Relaxed structures from a DFT study of OH adsorbed on amorphous SiO2 with 4.1 OH per nm²

They can include metastable forms and reference structures, such as a clean host or a free molecule. Learned potentials proposed many of the starting structures, and made any amorphous part.

A slab (H13O61Si29, net moment 1 μB), relaxed in r2SCAN+rVV10 with the first 34 atoms held:
103
Lattice="12.0481 0 0 -0.1842 12.0409 0 0 0 28" pbc="T T F"
H 6.495 8.504 5
H 1.397 2.37 5.221
H 5.891 4.253 5.189
H 11.44 11.547 5.236
O 0.269 11.591 5.618
O 0.771 2.226 5.933
O 8.161 3.645 6.092
H 10.633 4.226 6.212
Si 6.606 3.958 6.436
Si 6.571 8.685 6.449
Si 0.771 0.764 6.654
O 7.192 10.182 6.744
H 2.94 4.14 6.884
Si 9.444 3.98 7.027
O 5.941 2.668 7.147
O 7.549 7.546 7.092
O 5.076 8.57 7.086
O 2.237 0.405 7.21
O 6.488 5.182 7.481
O 9.145 0.083 7.704
O 11.695 0.874 7.784
O 9.067 5.368 7.81
O 3.884 10.753 7.875
O 9.703 2.679 7.951
Si 7.654 6.183 7.968
Si 7.948 10.878 8
Si 3.326 0.06 8.346
Si 10.2 1.178 8.301
Si 4.285 9.267 8.312
O 8.806 9.659 8.647
O 2.967 8.441 8.835
O 6.863 11.426 9.101
O 5.329 9.28 9.562
O 2.308 11.819 9.685
Si 2.961 4.272 8.351
O 3.002 5.87 8.496
Si 5.353 2.509 8.646
O 4.481 1.147 8.656
O 4.323 3.695 9.008
O 1.718 3.603 9.185
O 7.344 6.438 9.537
Si 2.879 7.023 9.591
O 6.607 2.639 9.657
O 10.286 1.058 9.905
Si 9.258 9.498 10.198
O 1.464 6.775 10.348
O 10.805 9.881 10.407
O 4.171 7.048 10.582
Si 1.268 3.262 10.716
O 9.014 8.004 10.73
Si 7.148 11.52 10.712
O 11.704 3.117 10.781
O 9.029 3.151 10.907
Si 4.995 8.422 10.926
Si 10.371 2.225 11.028
Si 7.525 2.511 10.987
Si 7.683 7.11 10.963
Si 2.042 0.272 11.145
O 7.833 0.938 11.145
O 8.348 10.507 11.066
O 1.993 1.899 11.231
O 0.355 11.768 11.319
O 6.446 8.033 11.492
O 1.713 4.517 11.684
Si 11.63 10.405 11.685
O 5.931 11.229 11.741
Si 1.248 6.081 11.797
O 4.026 9.256 11.907
O 0.58 9.208 12.113
O 7.97 6.071 12.158
O 6.742 3.076 12.263
O 2.763 11.597 12.272
O 11.781 6.136 12.385
O 10.466 1.514 12.479
O 2.085 7.056 12.812
O 10.653 10.874 12.902
H 3.799 3.058 12.953
Si 3.45 10.314 12.986
O 4.328 2.274 13.116
Si 1.333 8.421 13.327
Si 6.03 11.428 13.384
Si 10.636 0.319 13.538
Si 5.893 2.451 13.513
Si 8.272 6.452 13.72
O 6.414 0.931 13.777
O 9.747 7.144 13.774
Si 11.262 6.646 13.859
O 2.386 9.489 13.92
O 4.626 10.845 13.938
O 7.217 10.508 13.99
H 7.184 8.388 14.155
O 0.183 7.877 14.341
O 7.181 7.442 14.357
H 7.977 10.976 14.382
O 9.32 0.299 14.534
O 11.855 0.705 14.543
O 8.279 5.062 14.572
O 6.079 3.395 14.795
H 6.861 3.975 14.816
O 11.24 5.419 14.93
H 0.258 0.001 15.015
H 9.118 4.833 14.988
H 0 4.961 15.169

A slab (H13O61Si29, net moment 1 μB), relaxed in r2SCAN+rVV10 with the first 34 atoms held:
103
Lattice="12.0481 0 0 -0.1842 12.0409 0 0 0 28" pbc="T T F"
H 6.495 8.504 5
H 1.397 2.37 5.221
H 5.891 4.253 5.189
H 11.44 11.547 5.236
O 0.269 11.591 5.618
O 0.771 2.226 5.933
O 8.161 3.645 6.092
H 10.633 4.226 6.212
Si 6.606 3.958 6.436
Si 6.571 8.685 6.449
Si 0.771 0.764 6.654
O 7.192 10.182 6.744
H 2.94 4.14 6.884
Si 9.444 3.98 7.027
O 5.941 2.668 7.147
O 7.549 7.546 7.092
O 5.076 8.57 7.086
O 2.237 0.405 7.21
O 6.488 5.182 7.481
O 9.145 0.083 7.704
O 11.695 0.874 7.784
O 9.067 5.368 7.81
O 3.884 10.753 7.875
O 9.703 2.679 7.951
Si 7.654 6.183 7.968
Si 7.948 10.878 8
Si 3.326 0.06 8.346
Si 10.2 1.178 8.301
Si 4.285 9.267 8.312
O 8.806 9.659 8.647
O 2.967 8.441 8.835
O 6.863 11.426 9.101
O 5.329 9.28 9.562
O 2.308 11.819 9.685
Si 3.013 4.292 8.33
O 3.004 5.887 8.463
O 4.472 1.164 8.66
Si 5.366 2.515 8.669
O 4.385 3.747 8.987
O 1.807 3.578 9.15
O 7.321 6.418 9.535
Si 2.849 7.02 9.573
O 6.531 2.621 9.809
O 10.357 1.099 9.903
Si 9.195 9.468 10.213
O 1.406 6.798 10.28
O 10.684 9.989 10.489
O 11.735 3.282 10.563
O 4.136 7.027 10.573
Si 1.307 3.311 10.671
O 8.999 7.957 10.714
Si 7.108 11.491 10.704
O 9.045 3.18 10.783
Si 10.457 2.369 10.912
Si 4.96 8.399 10.911
O 7.975 0.86 11.029
Si 7.611 2.432 11.01
Si 7.654 7.078 10.967
Si 2.011 0.28 11.142
O 8.181 10.361 11.105
O 1.948 1.912 11.218
O 0.331 11.783 11.371
O 6.408 7.998 11.49
O 1.707 4.579 11.627
Si 1.181 6.121 11.743
O 5.866 11.332 11.726
O 3.968 9.256 11.849
Si 11.438 10.557 11.796
O 7.937 6.043 12.167
O 11.715 6.142 12.336
O 0.245 9.305 12.346
O 2.758 11.616 12.269
O 10.73 1.822 12.407
O 7.133 2.745 12.523
O 1.97 7.165 12.72
O 10.369 11.197 12.87
Si 3.365 10.27 12.958
Si 10.283 0.668 13.437
Si 1.172 8.442 13.369
H 7.979 10.341 13.402
Si 5.948 11.275 13.379
Si 8.245 6.451 13.727
O 9.7 7.198 13.739
O 8.743 0.913 13.803
Si 11.188 6.594 13.832
O 7.127 10.251 13.846
Si 7.384 1.844 13.878
O 2.277 9.494 13.886
O 4.566 10.678 13.939
O 6.228 0.722 13.963
H 7.009 8.308 14.144
O 0.69 3.221 14.258
O 7.106 7.372 14.374
O 0.136 7.76 14.414
H 0.241 2.383 14.531
O 8.385 5.097 14.619
O 11.259 0.928 14.725
H 11.745 4.557 14.676
O 11.115 5.303 14.809
H 9.308 4.945 14.9
H 7.59 3.693 15.065
O 7.348 2.751 15.184
H 11.16 0.393 15.515
